Relaxed structures: Fm-3m NaCl(100) on R-3m RbYS2(11-20)

7 cells of NaCl(100) on 2 of RbYS2(11-20), with [013] along [2-201]; the film is strained by +1.9% and −2.9% in the plane and +0.4% along its normal. The learned potential PET-MAD placed the film on the substrate, for up to three pairs of terminations. DFT then relaxed up to 6 Å on each side of the interface, with the rest of the substrate held and the rest of the film rigid, and the same atoms of each slab alone.

The interface (49 Cl, 49 Na, 18 Rb, 36 S and 18 Y atoms), relaxed in r2SCAN+rVV10:
170
Lattice="-4.6736 7.6166 0 -9.3473 -7.6166 0 0 0 50.4" pbc="T T F"
Rb -9.347 -7.615 7.03
Rb -7.01 0.002 7.03
S -6.831 -5.211 7.309
S -9.522 -2.399 7.31
S -4.494 2.405 7.309
S -7.185 5.217 7.31
Y -11.682 -3.805 7.724
Y -4.672 -3.805 7.724
Y -8.178 -3.806 9.228
Y -5.841 3.811 9.228
Rb -10.514 0.002 9.275
Rb -3.504 0.002 9.275
S -10.463 -5.363 9.413
S -5.893 -2.249 9.412
S -8.126 2.254 9.413
S -3.556 5.367 9.412
S -7.001 -5.258 11.384
S -9.355 -2.358 11.385
Rb -14.017 -0.001 11.422
Rb -7.007 -0.001 11.422
S -4.664 2.359 11.384
S -7.018 5.258 11.385
Y -4.673 -3.807 11.466
Y -2.336 3.81 11.466
S -10.516 -5.285 13.422
Y -8.179 -3.808 13.422
S -5.842 -2.332 13.422
Rb -10.516 0 13.422
Rb -3.505 0 13.422
S -8.179 2.332 13.422
Y -5.842 3.808 13.422
S -3.505 5.285 13.422
S -7.011 -5.285 15.446
Y -4.674 -3.808 15.446
S -9.347 -2.332 15.446
Rb -7.011 0 15.446
Rb 0 0 15.446
S -4.674 2.332 15.446
Y -2.337 3.808 15.446
S -7.01 5.285 15.446
S -10.516 -5.285 17.47
Y -8.179 -3.808 17.47
S -5.842 -2.332 17.47
Rb -10.516 0 17.47
Rb -3.505 0 17.47
S -8.179 2.332 17.47
Y -5.842 3.808 17.47
S -3.505 5.285 17.47
Y -11.674 -3.8 19.439
Y -9.357 3.799 19.439
S -7.012 -5.269 19.501
S -9.345 -2.351 19.502
Rb -6.997 -0.024 19.481
Rb -0.013 0.022 19.48
S -4.662 2.35 19.474
S -7.023 5.267 19.474
S -10.515 -5.305 21.525
S -5.843 -2.317 21.527
Rb -3.506 -0.002 21.519
S -8.127 2.239 21.482
S -3.555 5.377 21.484
Y -8.177 -3.812 21.64
Rb -10.513 -0.003 21.58
Y -5.843 3.809 21.551
Y -9.294 3.717 23.275
Y -2.388 3.891 23.273
S -4.542 2.354 23.442
S -7.146 5.262 23.45
S -6.866 -5.261 23.525
S -9.488 -2.365 23.523
Rb -6.914 -0.082 23.743
Rb -0.097 0.078 23.742
Na -5.828 3.801 25.502
Cl -8.593 3.125 26.014
Cl -3.042 4.433 26.028
Na -6.674 -4.989 26.282
Na -9.627 -2.681 26.275
Cl -9.333 -5.526 26.534
Cl -6.965 -2.139 26.518
Na -4.284 -1.646 26.611
Na -2.664 1.603 26.635
Cl -1.673 -1.053 26.683
Cl -10.482 -0.025 26.686
Cl -5.271 1.004 26.679
Na -13.068 -0.567 26.891
Na -7.895 0.517 26.895
Na -9.162 -5.44 29.341
Cl -6.468 -4.921 29.304
Cl -9.826 -2.749 29.304
Na -7.132 -2.231 29.334
Cl -4.454 -1.681 29.389
Na -1.789 -1.138 29.408
Na -10.484 -0.028 29.419
Na -5.158 1.082 29.406
Cl -2.494 1.627 29.398
Na -8.469 3.255 29.412
Cl -5.811 3.781 29.373
Na -3.153 4.31 29.41
Cl -13.139 -0.584 29.504
Cl -7.828 0.53 29.506
Cl -9.149 -5.468 32.192
Na -6.478 -4.924 32.192
Na -9.816 -2.747 32.192
Cl -7.146 -2.203 32.192
Na -4.475 -1.659 32.192
Cl -1.804 -1.115 32.192
Na -13.155 -0.571 32.192
Cl -10.484 -0.027 32.192
Na -7.813 0.517 32.192
Cl -5.143 1.061 32.192
Na -2.472 1.605 32.192
Cl -8.481 3.237 32.192
Na -5.81 3.781 32.192
Cl -3.14 4.325 32.192
Na -9.149 -5.468 34.979
Cl -6.478 -4.924 34.979
Cl -9.816 -2.747 34.979
Na -7.146 -2.203 34.979
Cl -4.475 -1.659 34.979
Na -1.804 -1.115 34.979
Cl -13.155 -0.571 34.979
Na -10.484 -0.027 34.979
Cl -7.813 0.517 34.979
Na -5.143 1.061 34.979
Cl -2.472 1.605 34.979
Na -8.481 3.237 34.979
Cl -5.81 3.781 34.979
Na -3.14 4.325 34.979
Cl -9.149 -5.468 37.767
Na -6.478 -4.924 37.767
Na -9.816 -2.747 37.767
Cl -7.146 -2.203 37.767
Na -4.475 -1.659 37.767
Cl -1.804 -1.115 37.767
Na -13.155 -0.571 37.767
Cl -10.484 -0.027 37.767
Na -7.813 0.517 37.767
Cl -5.143 1.061 37.767
Na -2.472 1.605 37.767
Cl -8.481 3.237 37.767
Na -5.81 3.781 37.767
Cl -3.14 4.325 37.767
Cl -6.474 -4.921 40.54
Cl -9.812 -2.745 40.54
Cl -4.471 -1.657 40.54
Cl -13.15 -0.569 40.54
Cl -7.809 0.519 40.54
Cl -2.468 1.607 40.54
Cl -5.806 3.783 40.54
Na -9.138 -5.46 40.571
Na -7.135 -2.196 40.571
Na -1.794 -1.107 40.571
Na -10.473 -0.019 40.571
Na -5.132 1.069 40.571
Na -8.471 3.245 40.571
Na -3.129 4.333 40.571
Na -6.475 -4.92 43.284
Na -9.814 -2.744 43.284
Na -4.472 -1.656 43.284
Na -13.152 -0.568 43.284
Na -7.811 0.521 43.284
Na -2.469 1.609 43.284
Na -5.808 3.785 43.284
Cl -9.146 -5.466 43.392
Cl -7.143 -2.202 43.392
Cl -1.802 -1.114 43.392
Cl -10.482 -0.025 43.392
Cl -5.14 1.063 43.392
Cl -8.479 3.239 43.392
Cl -3.137 4.327 43.392

The strained slab of Fm-3m NaCl(100) alone (49 Cl and 49 Na atoms), relaxed in r2SCAN+rVV10:
98
Lattice="-4.6736 7.6166 0 -9.3473 -7.6166 0 0 0 30.24" pbc="T T F"
Cl -9.142 -5.473 6.717
Cl -7.137 -2.209 6.715
Cl -1.793 -1.121 6.713
Cl -10.478 -0.034 6.719
Cl -5.132 1.052 6.714
Cl -8.473 3.228 6.708
Cl -3.13 4.318 6.718
Na -6.472 -4.929 6.822
Na -9.811 -2.753 6.825
Na -4.466 -1.668 6.818
Na -13.14 -0.578 6.822
Na -7.805 0.506 6.824
Na -2.461 1.597 6.824
Na -5.802 3.774 6.827
Na -9.146 -5.475 9.524
Na -7.143 -2.208 9.519
Na -1.803 -1.13 9.52
Na -10.483 -0.033 9.526
Na -5.137 1.051 9.522
Na -8.477 3.232 9.519
Na -3.134 4.316 9.525
Cl -6.473 -4.931 9.559
Cl -9.812 -2.755 9.56
Cl -4.473 -1.669 9.556
Cl -13.151 -0.581 9.56
Cl -7.811 0.511 9.557
Cl -2.467 1.594 9.56
Cl -5.807 3.774 9.556
Cl -9.148 -5.477 12.332
Na -6.477 -4.933 12.332
Na -9.815 -2.757 12.332
Cl -7.145 -2.213 12.332
Na -4.474 -1.669 12.332
Cl -1.803 -1.125 12.332
Na -13.154 -0.581 12.332
Cl -10.483 -0.037 12.332
Na -7.812 0.507 12.332
Cl -5.142 1.052 12.332
Na -2.471 1.596 12.332
Cl -8.48 3.228 12.332
Na -5.809 3.772 12.332
Cl -3.139 4.316 12.332
Na -9.148 -5.477 15.119
Cl -6.477 -4.933 15.119
Cl -9.815 -2.757 15.119
Na -7.145 -2.213 15.119
Cl -4.474 -1.669 15.119
Na -1.803 -1.125 15.119
Cl -13.154 -0.581 15.119
Na -10.483 -0.037 15.119
Cl -7.812 0.507 15.119
Na -5.142 1.052 15.119
Cl -2.471 1.596 15.119
Na -8.48 3.228 15.119
Cl -5.809 3.772 15.119
Na -3.139 4.316 15.119
Cl -9.148 -5.477 17.906
Na -6.477 -4.933 17.906
Na -9.815 -2.757 17.906
Cl -7.145 -2.213 17.906
Na -4.474 -1.669 17.906
Cl -1.803 -1.125 17.906
Na -13.154 -0.581 17.906
Cl -10.483 -0.037 17.906
Na -7.812 0.507 17.906
Cl -5.142 1.052 17.906
Na -2.471 1.596 17.906
Cl -8.48 3.228 17.906
Na -5.809 3.772 17.906
Cl -3.139 4.316 17.906
Na -9.137 -5.469 20.71
Cl -6.473 -4.931 20.68
Cl -9.811 -2.755 20.68
Na -7.134 -2.205 20.71
Cl -4.47 -1.667 20.68
Na -1.793 -1.117 20.71
Cl -13.149 -0.578 20.68
Na -10.472 -0.029 20.71
Cl -7.808 0.51 20.68
Na -5.131 1.059 20.71
Cl -2.467 1.598 20.68
Na -8.469 3.236 20.71
Cl -5.805 3.774 20.68
Na -3.128 4.324 20.71
Na -6.474 -4.929 23.424
Na -9.812 -2.753 23.424
Na -4.471 -1.665 23.424
Na -13.151 -0.577 23.424
Na -7.81 0.511 23.424
Na -2.468 1.599 23.424
Na -5.807 3.775 23.424
Cl -9.145 -5.475 23.532
Cl -7.142 -2.211 23.532
Cl -1.801 -1.123 23.532
Cl -10.48 -0.035 23.532
Cl -5.139 1.053 23.532
Cl -8.477 3.229 23.532
Cl -3.136 4.317 23.532
